Relaxed structures from a DFT study of a free-standing 0.73 nm diameter [100] nanowire of Co (Fm-3m); 14 atoms per repeat

They can include metastable forms, forms that only their symmetry keeps from distorting, and reference structures, such as a clean host or a free molecule. Many lattices were held, and may come from another functional.

A wire (14 Co atoms, net moment 25.1 μB), relaxed in PBEsol:
14
Lattice="3.4623 0 0 0 17.8 0 0 -8.9 15.4153" pbc="T F F"
Co 0 3.516 5.115
Co 0 5.898 5.122
Co 1.731 4.71 6.162
Co 1.731 2.338 6.312
Co 1.731 7.036 6.26
Co 0 3.51 7.429
Co 0 5.996 7.448
Co 0 1.222 7.54
Co 1.731 4.729 8.647
Co 1.731 7.043 8.641
Co 1.731 2.332 8.65
Co 0 3.507 9.826
Co 0 5.845 9.82
Co 1.731 4.618 10.936
